Relaxed structures from a DFT study of Hf on W's site beside a vacancy of Se in free-standing monolayer 2H-WSe2

They can include metastable forms and reference structures, such as a clean host or a free molecule. Learned potentials proposed many of the starting structures, and made any amorphous part.

A slab (HfSe71W35, charge -2), relaxed in rev-vdW-DF2:
107
Lattice="19.8263 0 0 -9.9132 17.1701 0 0 0 19" pbc="T T F"
Se -0.001 1.975 7.662
Se 3.289 1.926 7.898
Se 16.537 1.925 7.897
Se -1.669 4.788 7.86
Se 1.67 4.788 7.86
Se 4.961 4.774 7.948
Se 14.866 4.774 7.948
Se -3.309 7.638 7.942
Se 3.309 7.638 7.942
Se 0 7.661 7.912
Se -8.221 16.172 7.867
Se -4.94 16.213 7.936
Se 4.94 16.213 7.935
Se 8.221 16.172 7.867
Se 6.605 1.913 7.957
Se 9.913 1.913 7.976
Se 13.221 1.913 7.957
Se 8.261 4.769 7.979
Se 11.565 4.769 7.978
Se 6.609 7.632 7.973
Se 9.913 7.629 7.983
Se 13.217 7.632 7.973
Se -4.953 10.49 7.965
Se -1.653 10.504 7.95
Se 1.654 10.504 7.95
Se 4.953 10.49 7.965
Se 8.259 10.489 7.975
Se 11.567 10.489 7.975
Se -6.598 13.338 7.951
Se 6.598 13.338 7.951
Se 9.913 13.348 7.959
Se -3.301 13.355 7.958
Se 0 13.36 7.958
Se 3.301 13.355 7.958
Se -1.647 16.219 7.961
Se 1.647 16.219 7.961
Hf 0 0.12 9.528
W -1.531 2.871 9.477
W 1.531 2.871 9.477
W 0.001 5.718 9.547
W 3.305 0.015 9.579
W 6.606 0 9.632
W 9.913 -0.001 9.647
W 13.22 0 9.631
W 16.522 0.014 9.578
W 4.924 2.864 9.613
W 14.902 2.864 9.612
W -3.285 5.719 9.605
W 3.285 5.718 9.606
W 6.598 5.721 9.647
W 13.229 5.721 9.647
W -4.944 8.581 9.643
W -1.649 8.585 9.616
W 1.649 8.585 9.616
W 4.944 8.581 9.644
W -6.597 11.445 9.647
W -3.3 11.448 9.64
W 0 11.449 9.634
W 3.299 11.448 9.64
W 6.597 11.445 9.647
W 9.913 11.449 9.648
W -8.247 14.296 9.62
W -4.956 14.311 9.631
W -1.651 14.31 9.64
W 1.651 14.31 9.64
W 4.956 14.312 9.631
W 8.247 14.296 9.62
W 8.249 2.858 9.652
W 11.577 2.858 9.652
W 9.913 5.721 9.661
W 8.257 8.584 9.658
W 11.57 8.584 9.658
Se 3.148 1.928 11.221
Se 16.678 1.928 11.221
Se -1.582 4.696 11.235
Se 1.582 4.696 11.236
Se 6.563 1.908 11.312
Se 9.913 1.907 11.328
Se 13.263 1.908 11.312
Se 4.918 4.758 11.303
Se 8.248 4.765 11.332
Se 11.579 4.765 11.332
Se 14.908 4.758 11.302
Se -3.278 7.608 11.304
Se 0 7.595 11.271
Se 3.278 7.607 11.304
Se 6.594 7.627 11.329
Se 9.913 7.632 11.338
Se 13.233 7.627 11.329
Se -4.945 10.489 11.324
Se -1.647 10.482 11.31
Se 1.647 10.482 11.31
Se 4.945 10.489 11.325
Se 8.257 10.501 11.33
Se 11.569 10.501 11.33
Se -6.608 13.365 11.317
Se -3.308 13.361 11.317
Se 0 13.353 11.319
Se 3.308 13.361 11.317
Se 6.608 13.365 11.317
Se 9.913 13.378 11.305
Se -8.252 16.248 11.293
Se -4.984 16.239 11.293
Se -1.661 16.22 11.32
Se 1.662 16.22 11.32
Se 4.984 16.239 11.293
Se 8.253 16.247 11.293
